Relaxed structures: Pnma CaSnO3(010) on F-43m GaP(100)

1 cell of CaSnO3(010) on 2 of GaP(100), with [100] along [001]; the film is strained by −1.4% and −4.4% in the plane and +2.5% along its normal. The learned potential PET-MAD placed the film on the substrate, for up to three pairs of terminations. DFT then relaxed up to 6 Å on each side of the interface, with the rest of the substrate held and the rest of the film rigid, and the same atoms of each slab alone.

The interface (10 Ca, 14 Ga, 30 O, 14 P and 10 Sn atoms), relaxed in r2SCAN+rVV10:
78
Lattice="3.8427 3.8427 0 -3.8427 3.8427 0 0 0 50.4" pbc="T T F"
Ga 1.922 1.923 6.54
P -1.916 3.591 6.67
P 1.925 4.096 6.67
Ga -3.838 3.842 8.117
Ga 0.003 3.841 8.118
P 0.007 1.92 9.502
P -0.002 5.763 9.501
Ga -1.92 1.922 10.849
Ga -1.917 5.763 10.857
P -1.921 3.843 12.21
P 1.921 3.843 12.21
Ga 0 0 13.569
Ga 0 3.843 13.569
P 0 1.921 14.927
P 0 5.764 14.927
Ga -1.921 1.921 16.286
Ga 1.921 1.921 16.286
P -1.921 3.843 17.644
P 1.921 3.843 17.644
Ga 0.001 3.863 18.99
Ga -0.001 7.657 19.017
P -0.034 1.937 20.318
P 0.023 5.736 20.403
Ga 1.86 1.98 21.66
Ga -1.861 1.957 21.796
P 2.167 3.781 23.085
P -2.094 3.938 23.097
Ga 0.045 4.187 23.848
O -0.196 2.877 25.275
O 0.95 5.238 25.359
Sn -2.184 3.319 25.702
Sn 1.78 3.344 25.802
O -1.823 5.237 26.249
O 3.627 3.699 26.345
O -1.855 2.79 27.707
Ca -0.074 5.465 27.735
Ca 0.062 1.556 27.796
O 1.216 3.591 27.769
O -1.686 5.223 29.336
O 3.648 3.742 29.354
Sn -2.113 3.302 29.748
Sn 1.734 3.311 29.771
O -0.186 2.871 30.178
O 1.305 5.237 30.2
Ca -0.428 1.237 31.771
O 2.227 3.048 31.771
O -2.365 3.807 31.771
Ca -0.333 4.987 31.771
O -0.185 2.875 33.359
O 1.3 5.233 33.358
Sn -2.112 3.306 33.791
Sn 1.73 3.306 33.792
O 3.646 3.737 34.223
O -1.683 5.221 34.226
Ca 0.043 1.532 35.811
O -1.86 2.804 35.811
O 1.232 3.563 35.812
Ca -0.049 5.467 35.811
O 3.646 3.735 37.397
O -1.682 5.221 37.398
Sn -2.112 3.306 37.832
Sn 1.73 3.306 37.831
O -0.185 2.876 38.264
O 1.302 5.234 38.268
Ca -0.418 1.232 39.844
O 2.216 3.058 39.843
O -2.36 3.794 39.842
Ca -0.344 5.001 39.845
O -0.187 2.814 41.477
O 1.237 5.231 41.477
Sn -2.124 3.321 41.863
Sn 1.745 3.294 41.862
O 3.645 3.84 42.216
O -1.582 5.221 42.219
Ca -0.09 1.666 43.736
Ca 0.091 5.326 43.735
O -1.955 2.909 43.878
O 1.332 3.464 43.878

The strained slab of Pnma CaSnO3(010) alone (10 Ca, 30 O and 10 Sn atoms), relaxed in r2SCAN+rVV10:
50
Lattice="3.8427 3.8427 0 -3.8427 3.8427 0 0 0 32" pbc="T T F"
O -0.165 2.755 6.723
O 1.182 5.249 6.723
Sn -2.032 3.244 7.187
Sn 1.672 3.382 7.187
O -1.815 5.21 7.531
O -0.205 7.442 7.532
Ca 0.063 1.478 9.086
Ca -0.094 5.478 9.085
O -1.849 2.778 9.169
O 1.207 3.567 9.169
O 3.636 3.706 10.703
O -1.71 5.208 10.7
Sn -2.121 3.291 11.172
Sn 1.718 3.293 11.172
O -0.193 2.882 11.622
O 1.311 5.222 11.622
Ca -0.435 1.228 13.18
O 2.22 3.039 13.18
O -2.372 3.798 13.18
Ca -0.34 4.978 13.18
O -0.192 2.866 14.768
O 1.293 5.224 14.767
Sn -2.12 3.297 15.2
Sn 1.723 3.296 15.2
O 3.639 3.727 15.632
O -1.691 5.212 15.635
Ca 0.036 1.522 17.22
O -1.868 2.795 17.22
O 1.225 3.554 17.22
Ca -0.056 5.458 17.22
O 3.639 3.726 18.806
O -1.689 5.211 18.806
Sn -2.119 3.297 19.241
Sn 1.723 3.296 19.24
O -0.192 2.867 19.673
O 1.295 5.224 19.677
Ca -0.425 1.223 21.253
O 2.209 3.048 21.251
O -2.367 3.785 21.251
Ca -0.351 4.991 21.254
O -0.194 2.805 22.886
O 1.23 5.222 22.886
Sn -2.131 3.312 23.271
Sn 1.738 3.285 23.271
O 3.638 3.83 23.625
O -1.59 5.212 23.628
Ca -0.097 1.656 25.145
Ca 0.084 5.317 25.144
O -1.963 2.9 25.287
O 1.325 3.454 25.287

The interface (10 Ca, 14 Ga, 30 O, 14 P and 10 Sn atoms), relaxed in r2SCAN+rVV10:
78
Lattice="3.8427 3.8427 0 -3.8427 3.8427 0 0 0 51.2" pbc="T T F"
Ga 1.922 1.923 6.712
P -1.916 3.591 6.843
P 1.925 4.096 6.842
Ga -3.838 3.842 8.289
Ga 0.003 3.841 8.29
P 0.007 1.92 9.674
P -0.002 5.763 9.673
Ga -1.92 1.922 11.022
Ga -1.917 5.763 11.029
P -1.921 3.843 12.382
P 1.921 3.843 12.382
Ga 0 0 13.741
Ga 0 3.843 13.741
P 0 1.921 15.1
P 0 5.764 15.1
Ga -1.921 1.921 16.458
Ga 1.921 1.921 16.458
P -1.921 3.843 17.817
P 1.921 3.843 17.817
Ga 0.002 0.018 19.181
Ga -0.001 3.83 19.172
P 0.016 5.76 20.508
P -0.011 1.93 20.559
Ga -1.883 5.72 21.864
Ga 1.887 5.733 21.928
P 2.121 3.788 23.319
P -2.139 3.866 23.29
Ga -0.012 3.569 24.009
O -0.25 3.055 25.834
Ca 2.212 5.006 25.988
Ca -1.689 5.088 25.959
O 0.297 6.104 26.01
O 0.527 0.93 27.488
O 2.014 3.306 27.509
Sn 0.11 6.673 27.924
Sn 0.123 2.857 27.962
O -1.786 2.403 28.344
O -0.334 4.758 28.434
Ca 1.804 4.619 29.949
O -0.132 7.181 29.946
O 0.628 2.578 29.964
Ca -1.959 4.517 29.978
O -1.795 2.406 31.535
O -0.31 4.764 31.534
Sn 0.121 2.837 31.968
Sn 0.12 6.68 31.968
O 0.55 0.909 32.402
O 2.036 3.267 32.4
O -0.378 3.094 33.988
Ca 2.276 4.905 33.987
Ca -1.659 4.998 33.988
O 0.372 6.178 33.988
O 0.551 0.909 35.574
O 2.036 3.266 35.573
Sn 0.121 2.837 36.008
Sn 0.121 6.68 36.008
O -1.795 2.407 36.441
O -0.308 4.764 36.444
O 0.617 2.579 38.028
Ca -1.943 4.518 38.028
Ca 1.805 4.611 38.028
O -0.132 7.181 38.028
O -1.795 2.406 39.615
O -0.31 4.764 39.614
Sn 0.118 2.835 40.043
Sn 0.12 6.677 40.043
O 0.544 0.907 40.501
O 2.034 3.263 40.496
O -0.391 3.105 42.047
O 0.387 6.169 42.048
Ca 2.295 4.871 42.12
Ca -1.689 5.013 42.122
O 0.439 0.909 43.682
O 2.035 3.154 43.678
Sn 0.071 2.923 44.034
Sn 0.205 6.632 44.035
O -1.767 2.284 44.493
O -0.433 4.792 44.499

The strained slab of Pnma CaSnO3(010) alone (10 Ca, 30 O and 10 Sn atoms), relaxed in r2SCAN+rVV10:
50
Lattice="3.8427 3.8427 0 -3.8427 3.8427 0 0 0 32" pbc="T T F"
O -0.271 2.998 6.715
O 0.294 6.276 6.715
Ca -1.501 4.865 6.865
Ca 2.161 5.046 6.865
O 0.664 0.914 8.37
O 2.052 3.369 8.371
Sn 0.153 2.831 8.725
Sn 0.126 6.701 8.725
O -1.78 2.358 9.115
O -0.347 4.769 9.114
O 0.623 2.596 10.748
Ca -1.935 4.533 10.743
Ca 1.828 4.612 10.744
O -0.108 7.171 10.747
O -1.78 2.41 12.325
O -0.294 4.768 12.324
Sn 0.136 2.841 12.758
Sn 0.136 6.684 12.758
O 0.565 0.914 13.193
O 2.051 3.272 13.19
O -0.362 3.098 14.778
Ca 2.291 4.91 14.777
Ca -1.643 5.002 14.778
O 0.388 6.182 14.778
O 0.567 0.913 16.364
O 2.052 3.271 16.363
Sn 0.136 2.841 16.798
Sn 0.136 6.684 16.798
O -1.779 2.411 17.231
O -0.292 4.769 17.235
O 0.633 2.583 18.818
Ca -1.927 4.522 18.818
Ca 1.821 4.615 18.818
O -0.116 7.185 18.818
O -1.78 2.41 20.406
O -0.294 4.768 20.404
Sn 0.133 2.839 20.833
Sn 0.135 6.681 20.833
O 0.56 0.912 21.291
O 2.05 3.267 21.286
O -0.375 3.11 22.837
O 0.402 6.173 22.838
Ca 2.31 4.875 22.91
Ca -1.673 5.018 22.912
O 0.455 0.914 24.472
O 2.051 3.158 24.468
Sn 0.087 2.927 24.824
Sn 0.221 6.636 24.825
O -1.752 2.288 25.284
O -0.417 4.797 25.289

The interface (10 Ca, 14 Ga, 30 O, 14 P and 10 Sn atoms), relaxed in r2SCAN+rVV10:
78
Lattice="3.8427 3.8427 0 -3.8427 3.8427 0 0 0 51.84" pbc="T T F"
P -1.919 3.831 6.619
Ga -3.376 3.841 8.312
Ga -0.467 3.842 8.316
P 0.002 1.92 9.593
P 0 5.765 9.594
Ga 1.923 1.947 10.974
Ga 1.922 5.737 10.972
P -1.922 3.842 12.316
P 1.921 3.842 12.343
Ga 0 0 13.682
Ga 0 3.843 13.682
P 0 1.921 15.041
P 0 5.764 15.041
Ga -1.921 1.921 16.399
Ga 1.921 1.921 16.399
P -1.921 3.843 17.758
P 1.921 3.843 17.758
Ga 0 0 19.116
Ga 0 3.843 19.116
P -0.035 1.916 20.442
P 0.014 5.77 20.511
Ga 1.858 1.942 21.777
Ga -1.877 1.917 21.894
P 1.911 3.781 23.23
P -1.922 3.919 23.175
Ga 0.065 7.199 24.523
Ga -0.036 3.87 24.602
P -0.24 1.66 25.319
O 0.262 4.267 26.484
O -1.144 1.66 26.736
Sn 0.812 6.267 27.003
Sn 1.065 2.381 27.196
O -2.594 4.248 27.76
O -0.99 6.538 27.839
O 0.397 2.655 29.104
O 1.182 5.651 29.059
Ca -0.858 4.517 29.172
Ca 3.104 4.467 29.182
O -2.486 4.285 30.736
O -1.003 6.653 30.744
Sn 0.931 2.37 31.14
Sn 0.928 6.2 31.096
O -0.989 1.928 31.53
O 0.486 4.292 31.55
O 1.42 2.103 33.133
Ca -1.14 4.042 33.134
Ca 2.608 4.135 33.133
O 0.671 6.704 33.134
O -0.993 1.93 34.721
O 0.493 4.287 34.72
Sn 0.923 2.36 35.154
Sn 0.923 6.203 35.154
O -2.491 4.276 35.589
O -1.004 6.634 35.586
O 0.425 2.617 37.174
Ca 3.078 4.429 37.173
Ca -0.856 4.521 37.174
O 1.175 5.701 37.173
O -2.489 4.275 38.76
O -1.004 6.633 38.759
Sn 0.923 2.36 39.194
Sn 0.923 6.204 39.194
O -0.992 1.931 39.627
O 0.495 4.288 39.63
O 1.409 2.112 41.205
Ca -1.151 4.055 41.207
Ca 2.617 4.129 41.207
O 0.676 6.691 41.205
O -0.994 1.868 42.839
O 0.43 4.285 42.84
Sn 0.938 2.349 43.225
Sn 0.911 6.218 43.225
O 2.838 2.894 43.579
O -2.39 4.275 43.581
Ca -0.717 4.38 45.098
Ca 2.946 4.563 45.098
O 0.525 2.518 45.24
O 1.08 5.807 45.24
